Relaxed point defects in ZnSe2Li2 (Pmm2)

Each is one defect in a periodic cell, named by the atoms that it adds and removes. Nearby atoms may have rearranged, and its site needn't be the most stable one. Unless it was free, the lattice is the bulk crystal's, which may come from another functional.

One Zn vacancy (Li80Se80Zn39, charge -1, atomic moments summing to 0.7 μB), relaxed in r2SCAN+rVV10:
199
Lattice="8.2057 -8.2175 0 -8.2057 -8.2175 0 0 0 -28.8563" pbc="T T T"
Zn 0.001 -12.318 -27.475
Zn -4.101 -4.111 -27.451
Zn 0.001 -4.12 -27.475
Zn 4.104 -4.111 -27.451
Zn -4.084 -8.219 -27.435
Zn 0.001 -8.219 -27.449
Zn 4.085 -8.219 -27.435
Se -6.041 -8.218 -26.059
Se 6.042 -8.217 -26.059
Se -2.059 -12.31 -26.015
Se 2.061 -12.31 -26.016
Se -2.016 -8.218 -26.024
Se 2.017 -8.218 -26.024
Se -2.059 -4.126 -26.016
Se 2.061 -4.126 -26.016
Li 0.001 0 -24.799
Li -2.062 -10.262 -24.68
Li 2.063 -10.262 -24.681
Li -6.112 -10.242 -24.733
Li 6.113 -10.242 -24.733
Li -6.112 -6.194 -24.732
Li -2.062 -6.174 -24.68
Li 2.063 -6.174 -24.68
Li 6.113 -6.194 -24.732
Li 0.001 -12.355 -24.402
Li -4.136 -8.217 -24.421
Li 0 -8.218 -24.395
Li 4.137 -8.217 -24.421
Li -4.102 -4.109 -24.38
Li 0.001 -4.08 -24.402
Li 4.103 -4.109 -24.38
Se 0 -14.46 -23.089
Se 0.001 -1.975 -23.089
Se -4.092 -10.269 -23.005
Se 0 -10.287 -23.018
Se 4.093 -10.269 -23.005
Se -4.092 -6.166 -23.005
Se 4.093 -6.166 -23.005
Se 0 -6.147 -23.018
Zn -2.026 -14.393 -21.652
Zn 2.027 -14.393 -21.652
Zn -2.027 -2.041 -21.652
Zn 2.028 -2.04 -21.652
Zn -2.048 -10.278 -21.612
Zn 2.049 -10.278 -21.612
Zn -2.048 -6.154 -21.611
Zn 2.049 -6.153 -21.611
Se -2.039 -12.342 -20.264
Se 2.04 -12.342 -20.264
Se -6.161 -8.217 -20.259
Se -2.046 -8.216 -20.251
Se 2.046 -8.217 -20.251
Se 6.162 -8.217 -20.26
Se -2.039 -4.09 -20.263
Se 2.039 -4.089 -20.263
Zn 0 -16.433 -18.898
Zn -4.103 -12.324 -18.929
Zn 0 -12.336 -18.9
Zn -4.107 -8.216 -18.912
Zn 0 -8.215 -18.891
Zn 4.108 -8.216 -18.912
Zn -4.102 -4.108 -18.929
Zn 0 -4.096 -18.899
Se 0 -14.381 -17.526
Se -4.101 -10.275 -17.548
Se 0 -10.279 -17.534
Se 4.1 -10.276 -17.548
Se -4.1 -6.157 -17.548
Se 0 -6.152 -17.534
Se 4.1 -6.156 -17.547
Se 0 -2.051 -17.526
Zn -6.147 -10.271 -16.187
Zn -2.055 -10.272 -16.188
Zn 2.054 -10.273 -16.187
Zn 6.147 -10.271 -16.187
Zn -6.146 -6.161 -16.188
Zn -2.055 -6.159 -16.189
Zn 2.054 -6.159 -16.188
Zn 6.147 -6.161 -16.187
Se -2.052 -12.325 -14.823
Se 2.051 -12.326 -14.823
Se -6.151 -8.216 -14.822
Se -2.051 -8.216 -14.825
Se 2.051 -8.216 -14.825
Se 6.151 -8.216 -14.822
Se -2.052 -4.108 -14.823
Se 2.052 -4.107 -14.823
Zn 0 -12.328 -13.474
Zn -4.101 -8.217 -13.473
Zn 0 -8.217 -13.474
Zn 4.1 -8.217 -13.472
Zn -4.103 -4.109 -13.472
Zn 0 -4.107 -13.474
Zn 4.103 -4.108 -13.473
Zn 0 0 -13.474
Se 0 -14.38 -12.045
Se -4.104 -10.272 -12.043
Se 0 -10.273 -12.047
Se 4.104 -10.272 -12.043
Se -4.104 -6.163 -12.043
Se 0 -6.161 -12.047
Se 4.104 -6.163 -12.043
Se 0 -2.055 -12.045
Li -2.051 -10.273 -10.614
Li 2.051 -10.273 -10.614
Li -6.156 -6.164 -10.61
Li -2.051 -6.163 -10.614
Li 2.051 -6.163 -10.614
Li 6.156 -6.164 -10.609
Li -2.05 -2.054 -10.609
Li 2.05 -2.054 -10.609
Li 0 -12.326 -10.485
Li -4.107 -8.218 -10.485
Li 0 -8.218 -10.492
Li 4.107 -8.218 -10.485
Li -4.103 -4.109 -10.483
Li 0 -4.109 -10.485
Li 4.103 -4.109 -10.483
Li 0 0 -10.486
Se -2.053 -8.218 -9.053
Se 2.053 -8.218 -9.053
Se -2.051 -12.327 -9.045
Se 2.051 -12.327 -9.045
Se -6.159 -8.218 -9.047
Se 6.159 -8.218 -9.047
Se -2.051 -4.109 -9.045
Se 2.051 -4.109 -9.045
Li -2.044 -14.384 -7.532
Li 2.045 -14.384 -7.532
Li 0 -12.331 -7.511
Li -2.056 -10.269 -7.543
Li 2.056 -10.269 -7.543
Li -4.107 -8.218 -7.52
Li 0 -8.218 -7.529
Li 4.108 -8.218 -7.52
Li -2.056 -6.167 -7.543
Li 2.056 -6.167 -7.543
Li -4.103 -4.11 -7.514
Li 0 -4.106 -7.511
Li 4.103 -4.11 -7.514
Li -2.044 -2.053 -7.532
Li 2.045 -2.053 -7.532
Li 0 -0.001 -7.5
Se 0 -14.388 -6.023
Se -4.112 -10.264 -6.039
Se 0 -10.266 -6.047
Se 4.112 -10.264 -6.039
Se -4.112 -6.172 -6.039
Se 0 -6.17 -6.047
Se 4.112 -6.172 -6.039
Se 0 -2.048 -6.023
Li 0 -12.321 -4.532
Li -6.16 -10.261 -4.47
Li -2.059 -10.262 -4.518
Li 2.06 -10.262 -4.518
Li 6.16 -10.261 -4.47
Li -4.132 -8.219 -4.497
Li 0 -8.218 -4.526
Li 4.133 -8.219 -4.497
Li -6.16 -6.176 -4.47
Li -2.059 -6.176 -4.518
Li 2.06 -6.176 -4.518
Li 6.16 -6.176 -4.47
Li -4.103 -4.11 -4.543
Li 0 -4.116 -4.532
Li 4.103 -4.11 -4.543
Li 0 -0.001 -4.443
Se -2.06 -12.306 -3.052
Se 2.061 -12.306 -3.052
Se -2.06 -4.132 -3.052
Se 2.061 -4.132 -3.052
Se -6.173 -8.219 -2.965
Se -2.056 -8.219 -3.027
Se 2.056 -8.219 -3.027
Se 6.174 -8.219 -2.965
Li 0 -12.316 -1.593
Li 0 -8.219 -1.575
Li -4.102 -4.11 -1.581
Li 0 -4.121 -1.593
Li 4.103 -4.11 -1.581
Li -4.118 -8.219 -1.548
Li 4.119 -8.219 -1.548
Li -2.026 -14.343 -1.396
Li 2.027 -14.343 -1.396
Li -2.046 -10.276 -1.44
Li 2.047 -10.277 -1.44
Li -2.046 -6.161 -1.44
Li 2.047 -6.161 -1.44
Li -2.026 -2.094 -1.396
Li 2.027 -2.094 -1.396
Li 0.001 -0.001 -1.189
Se 0 -14.234 -0.029
Se -4.078 -10.285 -0.019
Se 4.079 -10.286 -0.019
Se 0.001 -10.241 -0.014
Se -4.077 -6.152 -0.02
Se 0 -6.197 -0.014
Se 4.079 -6.153 -0.02
Se 0.001 -2.203 -0.03

One interstitial Se atom (Li80Se81Zn40, charge -2), loosely relaxed in r2SCAN+rVV10:
201
Lattice="8.2057 -8.2175 0 -8.2057 -8.2175 0 0 0 -28.8563" pbc="T T T"
Se -4.047 -10.471 -28.84
Se -0.057 -2.255 -28.841
Se -6.154 -7.499 -28.265
Zn -0.061 -12.186 -27.556
Zn 4.163 -12.187 -27.555
Zn -0.071 -8.176 -27.453
Zn 4.175 -8.175 -27.452
Zn -0.032 -4.24 -27.423
Zn 4.133 -4.239 -27.423
Zn -4.421 -8.726 -27.145
Zn 0.322 -0.516 -27.145
Se 2.051 -12.25 -26.121
Li -6.166 -6.443 -26.086
Se -2.036 -12.352 -25.975
Se -2.16 -8.274 -26.027
Se 2.051 -8.254 -26.039
Se 6.264 -8.275 -26.027
Se 2.05 -4.275 -25.987
Se -2.069 -4.136 -25.975
Se -6.155 -8.729 -25.245
Li -1.936 -14.444 -24.713
Li 2.05 -10.278 -24.682
Li -2.169 -6.226 -24.711
Li -2.023 -2.099 -24.651
Li -2.082 -10.316 -24.65
Li 2.05 -6.273 -24.63
Li 0.105 -12.412 -24.407
Li 3.995 -12.414 -24.407
Li -0.052 -8.286 -24.421
Li 4.156 -8.287 -24.422
Li -0.092 -4.232 -24.382
Li 4.193 -4.232 -24.383
Li 2.051 -2.578 -24.241
Li -4.091 -8.335 -24.041
Li -0.014 -0.118 -24.04
Se 0.013 -10.337 -23.004
Se 4.09 -10.338 -23.004
Se -0.009 -6.265 -22.989
Se 4.112 -6.266 -22.99
Se -0.047 -14.389 -22.949
Se -4.057 -6.173 -22.949
Se -4.033 -10.478 -22.835
Se -0.07 -2.26 -22.835
Zn -6.155 -6.2 -21.702
Zn 2.052 -10.316 -21.599
Zn -2.054 -6.212 -21.585
Zn 2.052 -6.223 -21.619
Zn 6.156 -6.211 -21.586
Zn -1.975 -10.388 -21.527
Zn -2.127 -2.17 -21.527
Zn 2.051 -2.1 -21.504
Se 2.051 -12.383 -20.235
Se -2.039 -8.286 -20.209
Se 2.049 -8.267 -20.215
Se 6.142 -8.285 -20.209
Se -6.155 -8.231 -20.228
Se 2.05 -4.195 -20.188
Se -2.032 -12.417 -20.145
Se -2.07 -4.2 -20.146
Zn 0.036 -12.395 -18.859
Zn -4.1 -8.26 -18.884
Zn 0.002 -8.262 -18.871
Zn 4.099 -8.263 -18.874
Zn -4.14 -4.179 -18.861
Zn 0.001 -4.159 -18.854
Zn 4.1 -4.16 -18.853
Zn -0.003 -0.044 -18.883
Se 0.012 -14.441 -17.492
Se -4.111 -10.309 -17.506
Se 0.01 -10.322 -17.505
Se 4.092 -10.321 -17.506
Se -4.114 -6.224 -17.491
Se 0.005 -6.215 -17.491
Se 4.098 -6.218 -17.489
Se 0.007 -2.093 -17.507
Zn -2.05 -10.306 -16.184
Zn 2.051 -10.306 -16.159
Zn -2.054 -6.199 -16.173
Zn 6.158 -6.198 -16.173
Zn -2.053 -2.088 -16.185
Zn 2.05 -2.084 -16.167
Zn -6.154 -6.207 -16.145
Zn 2.051 -6.199 -16.145
Se -2.052 -12.353 -14.816
Se 2.051 -12.357 -14.803
Se -6.154 -8.257 -14.795
Se -2.054 -8.252 -14.812
Se 2.052 -8.253 -14.797
Se 6.155 -8.252 -14.813
Se -2.051 -4.136 -14.817
Se 2.051 -4.131 -14.804
Zn -0.004 -12.341 -13.471
Zn -4.099 -8.234 -13.465
Zn -0.005 -8.235 -13.468
Zn 4.107 -8.234 -13.468
Zn -4.1 -4.123 -13.471
Zn -0.004 -4.12 -13.47
Zn 4.106 -4.121 -13.471
Zn -0.004 -0.017 -13.465
Se -0.002 -14.385 -12.05
Se -4.101 -6.169 -12.05
Se -0.004 -6.168 -12.053
Se 4.107 -6.169 -12.053
Se -4.101 -10.28 -12.046
Se -0.004 -10.281 -12.047
Se 4.107 -10.281 -12.048
Se -0.002 -2.063 -12.045
Li -2.051 -14.362 -10.622
Li 2.052 -14.36 -10.624
Li -6.154 -10.255 -10.621
Li -2.052 -10.256 -10.617
Li 2.052 -10.257 -10.627
Li 6.155 -10.256 -10.617
Li -2.052 -6.145 -10.622
Li 2.052 -6.146 -10.633
Li 0.002 -16.425 -10.498
Li -4.102 -12.322 -10.497
Li -0.001 -12.32 -10.493
Li 4.104 -12.32 -10.495
Li -4.104 -8.208 -10.498
Li -0.004 -8.209 -10.503
Li 4.108 -8.209 -10.502
Li -0.001 -4.105 -10.496
Se -2.052 -12.297 -9.074
Se 2.052 -12.294 -9.076
Se -6.154 -8.176 -9.086
Se -2.056 -8.181 -9.082
Se 2.052 -8.183 -9.093
Se 6.159 -8.181 -9.081
Se -2.051 -4.079 -9.074
Se 2.052 -4.081 -9.081
Li -2.045 -14.337 -7.558
Li -6.154 -10.217 -7.58
Li -2.066 -10.222 -7.574
Li 2.052 -10.219 -7.581
Li 6.169 -10.222 -7.574
Li -0.001 -8.155 -7.562
Li 4.104 -8.155 -7.561
Li -2.058 -6.119 -7.559
Li 2.051 -6.125 -7.574
Li 0.009 -16.368 -7.538
Li 2.051 -14.333 -7.549
Li -4.106 -12.269 -7.545
Li -0.001 -12.27 -7.542
Li 4.104 -12.269 -7.542
Li -4.112 -8.151 -7.538
Li 0.003 -4.052 -7.545
Se 0.008 -14.318 -6.073
Se -4.126 -10.192 -6.104
Se -0.009 -10.186 -6.11
Se 4.112 -10.185 -6.11
Se -4.111 -6.1 -6.074
Se 0.007 -6.11 -6.092
Se 4.096 -6.11 -6.091
Se 0.023 -1.975 -6.104
Li -2.046 -14.304 -4.559
Li -4.149 -12.238 -4.611
Li -0.012 -12.229 -4.607
Li 4.115 -12.229 -4.607
Li 2.052 -10.154 -4.585
Li -2.087 -10.143 -4.584
Li 6.19 -10.143 -4.584
Li -2.057 -6.087 -4.56
Li 0.047 -4.021 -4.611
Li 0.036 -16.358 -4.492
Li -6.154 -10.176 -4.496
Li -4.139 -8.14 -4.492
Li -0.023 -8.146 -4.546
Li 4.126 -8.146 -4.545
Li 2.051 -6.103 -4.537
Li 2.052 -14.3 -4.448
Se -2.131 -12.184 -3.2
Se -1.972 -3.966 -3.2
Se 2.052 -12.151 -3.14
Se -2.081 -8.134 -3.056
Se 2.051 -8.139 -3.078
Se 6.184 -8.134 -3.055
Se 2.052 -4.062 -3.068
Se -6.154 -8.155 -3.043
Li -0.077 -12.068 -1.781
Li 4.18 -12.068 -1.78
Li -2.19 -14.238 -1.655
Li -1.913 -6.021 -1.656
Li -0.023 -8.162 -1.619
Li 4.125 -8.161 -1.617
Li 0.012 -4.102 -1.612
Li 4.092 -4.101 -1.611
Li -2.114 -10.18 -1.478
Li 6.217 -10.18 -1.478
Li 2.052 -6.136 -1.455
Li 2.052 -10.169 -1.433
Li -6.154 -10.203 -1.35
Li 0.18 -16.17 -1.228
Li 2.052 -14.001 -1.227
Li -4.283 -7.954 -1.228
Se -0.345 -13.882 -0.295
Se -3.757 -5.665 -0.295
Se -0.029 -10.119 -0.065
Se 4.132 -10.119 -0.064
Se 0.027 -6.185 -0.049
Se 4.076 -6.184 -0.048

One interstitial Se atom (Li80Se81Zn40, charge -1, atomic moments summing to 0.7 μB), loosely relaxed in r2SCAN+rVV10:
201
Lattice="8.2057 -8.2175 0 -8.2057 -8.2175 0 0 0 -28.8563" pbc="T T T"
Se -6.158 -7.442 -28.076
Zn -0.035 -12.177 -27.537
Zn 4.137 -12.177 -27.537
Zn -0.047 -8.17 -27.455
Zn 4.143 -8.168 -27.455
Zn -0.018 -4.217 -27.419
Zn 4.12 -4.216 -27.419
Zn -4.308 -8.748 -27.128
Zn 0.201 -0.533 -27.128
Se 2.051 -12.24 -26.1
Se -2.029 -12.343 -26.003
Se -2.137 -8.264 -26.018
Se 2.049 -8.251 -26.039
Se 6.237 -8.264 -26.018
Se 2.051 -4.292 -26.002
Se -2.075 -4.126 -26.003
Li -6.159 -6.43 -25.823
Se -6.155 -8.848 -25.361
Li -1.949 -14.426 -24.695
Li 2.051 -10.268 -24.656
Li -2.155 -6.208 -24.696
Li -2.058 -10.317 -24.635
Li 2.051 -6.27 -24.616
Li -2.046 -2.1 -24.636
Li 0.098 -12.392 -24.389
Li 4.003 -12.394 -24.39
Li -0.039 -8.277 -24.391
Li 4.139 -8.278 -24.391
Li -0.109 -4.22 -24.387
Li 4.211 -4.22 -24.387
Li 2.051 -2.642 -24.202
Li -4.098 -8.337 -24.074
Li -0.007 -0.12 -24.074
Se -0.025 -14.398 -22.982
Se 0.011 -10.328 -23.003
Se 4.091 -10.33 -23.003
Se -4.077 -6.18 -22.982
Se -0.013 -6.246 -23
Se 4.116 -6.247 -23
Se -4.044 -10.459 -22.855
Se -0.06 -2.242 -22.855
Zn -6.154 -6.197 -21.676
Zn 2.051 -10.312 -21.587
Zn -2.068 -6.218 -21.59
Zn 2.051 -6.214 -21.608
Zn 6.171 -6.219 -21.591
Zn -1.983 -10.381 -21.523
Zn -2.119 -2.164 -21.523
Zn 2.051 -2.096 -21.48
Se -2.032 -12.417 -20.172
Se 2.052 -12.38 -20.243
Se -2.043 -8.283 -20.223
Se 2.051 -8.259 -20.228
Se 6.148 -8.283 -20.223
Se -6.154 -8.227 -20.231
Se -2.07 -4.199 -20.17
Se 2.051 -4.188 -20.193
Zn 0.03 -12.39 -18.859
Zn -4.1 -8.255 -18.88
Zn 0.001 -8.255 -18.872
Zn 4.102 -8.255 -18.875
Zn -4.133 -4.175 -18.86
Zn -0.004 -4.161 -18.854
Zn 4.107 -4.161 -18.856
Zn -0.002 -0.039 -18.877
Se 0.012 -14.434 -17.496
Se -4.108 -10.309 -17.522
Se 0.006 -10.317 -17.516
Se 4.097 -10.316 -17.518
Se -4.113 -6.218 -17.496
Se 0.006 -6.21 -17.496
Se 4.097 -6.212 -17.497
Se 0.006 -2.095 -17.52
Zn -2.052 -10.305 -16.181
Zn 2.052 -10.302 -16.165
Zn -2.053 -6.196 -16.17
Zn 6.157 -6.196 -16.17
Zn -2.051 -2.089 -16.181
Zn 2.052 -2.084 -16.17
Zn -6.153 -6.203 -16.144
Zn 2.051 -6.198 -16.148
Se -2.049 -12.352 -14.817
Se 2.051 -12.353 -14.807
Se -6.153 -8.253 -14.798
Se -2.051 -8.249 -14.814
Se 2.053 -8.25 -14.8
Se 6.155 -8.25 -14.814
Se -2.051 -4.136 -14.817
Se 2.051 -4.133 -14.808
Zn -0.002 -12.334 -13.471
Zn -4.098 -8.23 -13.467
Zn -0.003 -8.228 -13.469
Zn 4.108 -8.228 -13.469
Zn -4.099 -4.116 -13.471
Zn -0.003 -4.115 -13.471
Zn 4.107 -4.114 -13.472
Zn -0.003 -0.013 -13.467
Se -0.002 -14.381 -12.052
Se -4.101 -6.165 -12.052
Se -0.003 -6.164 -12.053
Se 4.106 -6.164 -12.053
Se -4.101 -10.276 -12.045
Se -0.003 -10.276 -12.048
Se 4.106 -10.276 -12.048
Se -0.001 -2.06 -12.045
Li -2.051 -14.36 -10.627
Li 2.052 -14.359 -10.631
Li -6.154 -10.254 -10.624
Li -2.052 -10.253 -10.622
Li 2.052 -10.253 -10.631
Li 6.155 -10.253 -10.623
Li -2.052 -6.142 -10.627
Li 2.051 -6.143 -10.634
Li 0.002 -16.422 -10.503
Li -4.103 -12.318 -10.499
Li -0.002 -12.316 -10.499
Li 4.105 -12.316 -10.5
Li -4.105 -8.204 -10.502
Li -0.004 -8.205 -10.506
Li 4.106 -8.205 -10.505
Li 0 -4.101 -10.498
Se -2.053 -12.294 -9.067
Se 2.051 -12.292 -9.071
Se -6.154 -8.178 -9.078
Se -2.057 -8.18 -9.075
Se 2.051 -8.181 -9.083
Se 6.159 -8.18 -9.076
Se -2.049 -4.077 -9.067
Se 2.052 -4.079 -9.07
Li -2.047 -14.338 -7.567
Li 2.051 -14.335 -7.566
Li 4.103 -12.268 -7.55
Li -6.154 -10.22 -7.578
Li -2.067 -10.221 -7.576
Li 2.051 -10.218 -7.584
Li 6.169 -10.221 -7.577
Li -0.003 -8.155 -7.563
Li 4.105 -8.155 -7.563
Li -2.056 -6.12 -7.567
Li 2.051 -6.124 -7.573
Li 0.007 -16.374 -7.545
Li -4.106 -12.271 -7.545
Li -0.001 -12.269 -7.55
Li -4.11 -8.157 -7.545
Li 0.003 -4.053 -7.545
Se 0.007 -14.323 -6.069
Se -4.126 -10.194 -6.08
Se -0.014 -10.184 -6.097
Se 4.116 -10.185 -6.097
Se -4.11 -6.105 -6.069
Se 0.002 -6.11 -6.075
Se 4.1 -6.11 -6.075
Se 0.023 -1.977 -6.081
Li -2.043 -14.311 -4.558
Li -4.137 -12.247 -4.602
Li -0.015 -12.232 -4.62
Li 4.117 -12.232 -4.621
Li -2.083 -10.156 -4.576
Li 6.185 -10.157 -4.576
Li 2.051 -10.143 -4.598
Li -2.06 -6.094 -4.558
Li 0.033 -4.029 -4.602
Li 0.034 -16.359 -4.504
Li 2.051 -14.297 -4.508
Li -6.155 -10.179 -4.498
Li -4.138 -8.141 -4.504
Li -0.026 -8.146 -4.547
Li 4.129 -8.146 -4.547
Li 2.051 -6.103 -4.541
Se -2.109 -12.202 -3.161
Se 2.051 -12.148 -3.163
Se -1.995 -3.985 -3.161
Se 2.051 -8.134 -3.063
Se 2.051 -4.063 -3.054
Se -6.154 -8.135 -3.004
Se -2.095 -8.141 -3.036
Se 6.198 -8.141 -3.036
Li -0.036 -12.067 -1.775
Li 4.138 -12.067 -1.775
Li -2.111 -14.253 -1.624
Li -0.028 -8.151 -1.623
Li 4.13 -8.151 -1.623
Li -1.993 -6.035 -1.624
Li 0.001 -4.115 -1.623
Li 4.1 -4.115 -1.623
Li 2.051 -14.093 -1.486
Li -2.1 -10.192 -1.487
Li 6.202 -10.193 -1.487
Li -6.155 -10.235 -1.399
Li 2.052 -10.156 -1.446
Li 2.051 -6.132 -1.432
Li 0.124 -16.251 -1.278
Li -4.227 -8.033 -1.278
Se -0.18 -13.931 -0.287
Se -3.923 -5.714 -0.286
Se -0.029 -10.125 -0.062
Se 4.132 -10.125 -0.061
Se -4.066 -10.437 -0.005
Se -0.02 -6.168 -0.045
Se 4.122 -6.167 -0.045
Se -0.039 -2.221 -0.005

One interstitial Zn atom (Li80Se80Zn41, charge +2), relaxed in r2SCAN+rVV10:
201
Lattice="8.2057 -8.2175 0 -8.2057 -8.2175 0 0 0 -28.8563" pbc="T T T"
Se 0.006 -14.381 -28.794
Se -4.111 -6.162 -28.795
Zn 2.05 -14.381 -27.472
Zn -0.186 -12.125 -27.427
Zn 4.285 -12.122 -27.424
Zn -3.916 -8.414 -27.431
Zn 0.03 -8.191 -27.438
Zn 4.074 -8.188 -27.438
Zn 0.027 -4.137 -27.438
Zn 4.072 -4.133 -27.437
Zn -0.184 -0.203 -27.426
Se 2.049 -12.346 -26.093
Se -6.154 -8.196 -26.093
Se -2.097 -12.321 -25.991
Se 2.051 -8.262 -26.021
Se -2.006 -8.222 -25.991
Se 6.109 -8.222 -25.992
Se -2.008 -4.104 -25.991
Se 2.049 -4.065 -26.021
Li 2.051 -6.164 -24.686
Li -6.155 -10.264 -24.576
Li -2.053 -10.272 -24.606
Li 2.051 -10.28 -24.574
Li -2.025 -6.163 -24.618
Li 6.126 -6.163 -24.619
Li -2.052 -2.054 -24.606
Li -6.154 -6.162 -24.488
Li -0.074 -12.343 -24.315
Li -4.031 -8.201 -24.318
Li 0.04 -8.231 -24.308
Li 4.062 -8.23 -24.309
Li 8.135 -8.2 -24.317
Li -4.03 -4.126 -24.313
Li 0.039 -4.096 -24.307
Li 4.061 -4.096 -24.309
Se -0.004 -14.381 -23.011
Se -4.113 -10.251 -23.021
Se 0.008 -10.292 -23.021
Se 4.093 -10.292 -23.021
Se -4.101 -6.165 -23.01
Se 0.009 -6.164 -23.03
Se 4.092 -6.163 -23.031
Se 0.008 -2.033 -23.021
Zn -2.053 -10.272 -21.562
Zn -2.023 -6.162 -21.563
Zn 2.05 -6.163 -21.57
Zn 6.124 -6.163 -21.564
Zn -2.052 -2.054 -21.562
Zn 2.049 -14.381 -21.532
Zn -6.155 -10.264 -21.546
Zn 2.05 -10.281 -21.546
Se -2.058 -12.326 -20.251
Se -2.045 -8.218 -20.251
Se 6.148 -8.218 -20.251
Se -2.045 -4.108 -20.25
Se 2.05 -12.327 -20.227
Se -6.155 -8.217 -20.227
Se 2.049 -8.218 -20.247
Se 2.051 -4.108 -20.247
Zn -0.013 -12.328 -18.856
Zn -4.091 -8.216 -18.856
Zn 0.002 -8.218 -18.857
Zn 4.099 -8.218 -18.86
Zn 8.193 -8.216 -18.855
Zn -4.091 -4.11 -18.857
Zn 0.002 -4.109 -18.86
Zn 4.099 -4.108 -18.86
Se -0.004 -14.379 -17.534
Se -4.103 -10.272 -17.536
Se 0 -10.274 -17.536
Se 4.103 -10.272 -17.536
Se -4.099 -6.163 -17.534
Se 0.002 -6.161 -17.539
Se 4.101 -6.163 -17.538
Se -0.001 -2.056 -17.537
Zn -2.051 -10.272 -16.167
Zn 2.051 -10.273 -16.169
Zn -6.154 -6.164 -16.173
Zn -2.046 -6.164 -16.169
Zn 2.051 -6.163 -16.172
Zn 6.15 -6.163 -16.169
Zn -2.051 -2.055 -16.167
Zn 2.051 -2.053 -16.169
Se -2.052 -12.327 -14.827
Se 2.051 -12.328 -14.831
Se -6.153 -8.216 -14.83
Se -2.051 -8.217 -14.826
Se 2.053 -8.217 -14.831
Se 6.153 -8.217 -14.826
Se -2.05 -4.11 -14.827
Se 2.051 -4.11 -14.832
Zn 0.001 -12.326 -13.476
Zn -4.103 -8.218 -13.476
Zn 0.003 -8.217 -13.476
Zn 4.101 -8.218 -13.476
Zn -4.104 -4.11 -13.476
Zn 0.002 -4.109 -13.476
Zn 4.101 -4.11 -13.476
Zn 0.002 0 -13.476
Se 0 -14.38 -12.055
Se -4.103 -10.272 -12.055
Se 0.001 -10.272 -12.055
Se 4.103 -10.272 -12.055
Se -4.102 -6.164 -12.055
Se 0.002 -6.163 -12.055
Se 4.102 -6.164 -12.054
Se 0.001 -2.055 -12.055
Li -2.051 -10.272 -10.639
Li 2.052 -10.271 -10.638
Li -6.154 -6.163 -10.639
Li -2.051 -6.163 -10.639
Li 2.052 -6.163 -10.636
Li 6.154 -6.163 -10.638
Li -2.051 -2.055 -10.639
Li 2.052 -2.056 -10.638
Li 0 -12.326 -10.509
Li -4.102 -8.219 -10.509
Li 0.001 -8.218 -10.509
Li 4.103 -8.218 -10.508
Li -4.102 -4.109 -10.51
Li 0.001 -4.109 -10.508
Li 4.103 -4.109 -10.509
Li 0 -0.001 -10.511
Se -2.051 -12.326 -9.051
Se 2.052 -12.324 -9.052
Se -6.154 -8.22 -9.052
Se -2.051 -8.219 -9.051
Se 6.155 -8.219 -9.051
Se -2.051 -4.108 -9.051
Se 2.052 -8.218 -9.049
Se 2.052 -4.109 -9.049
Li 0 -12.323 -7.56
Li 4.103 -12.323 -7.56
Li -2.051 -10.272 -7.58
Li 2.052 -10.271 -7.579
Li -4.103 -8.22 -7.559
Li 0 -8.217 -7.556
Li 4.103 -8.217 -7.556
Li -6.154 -6.163 -7.59
Li -2.05 -6.163 -7.584
Li 2.052 -6.163 -7.578
Li 6.153 -6.163 -7.584
Li 0 -4.11 -7.556
Li 4.103 -4.11 -7.556
Li -2.051 -2.055 -7.58
Li 2.052 -2.056 -7.579
Li 0.001 -0.003 -7.559
Se 0.002 -14.381 -6.037
Se -4.103 -10.273 -6.027
Se 0 -10.27 -6.027
Se 4.103 -10.27 -6.027
Se -4.105 -6.163 -6.037
Se -0.002 -6.163 -6.029
Se 4.104 -6.163 -6.029
Se 0 -2.056 -6.027
Li -2.046 -14.381 -4.564
Li 0.001 -12.328 -4.581
Li -2.052 -10.271 -4.551
Li 2.051 -10.259 -4.55
Li -4.105 -8.216 -4.581
Li 0 -8.214 -4.57
Li 4.102 -8.214 -4.57
Li -6.155 -6.163 -4.574
Li -2.057 -6.163 -4.564
Li -4.104 -4.11 -4.581
Li 0.001 -4.112 -4.57
Li 4.102 -4.112 -4.57
Li -2.052 -2.055 -4.551
Li 2.051 -2.067 -4.551
Li 0 0.001 -4.581
Li 2.052 -6.163 -4.544
Se -2.037 -12.332 -3.008
Se 2.051 -12.321 -3.01
Se -6.156 -8.221 -3.01
Se -2.067 -8.212 -3.008
Se 2.051 -8.21 -3.005
Se 6.168 -8.212 -3.008
Se -2.067 -4.115 -3.007
Se 2.051 -4.115 -3.005
Li 2.049 -14.38 -1.599
Li 0.01 -12.271 -1.612
Li 4.091 -12.271 -1.61
Li -4.116 -8.271 -1.611
Li -0.007 -8.184 -1.616
Li 4.108 -8.182 -1.615
Li -0.007 -4.143 -1.616
Li 4.109 -4.141 -1.615
Li 0.01 -0.054 -1.611
Li -2.053 -10.271 -1.492
Li 2.051 -10.25 -1.482
Li -2.037 -6.163 -1.534
Li 6.138 -6.163 -1.534
Li -2.052 -2.054 -1.491
Li 2.05 -2.076 -1.483
Li 2.051 -6.163 -1.44
Se -4.1 -10.311 -0.034
Se -0.005 -10.231 -0.033
Se 4.106 -10.23 -0.033
Se -0.036 -6.164 -0.004
Se 4.137 -6.161 -0.004
Se -0.005 -2.096 -0.034
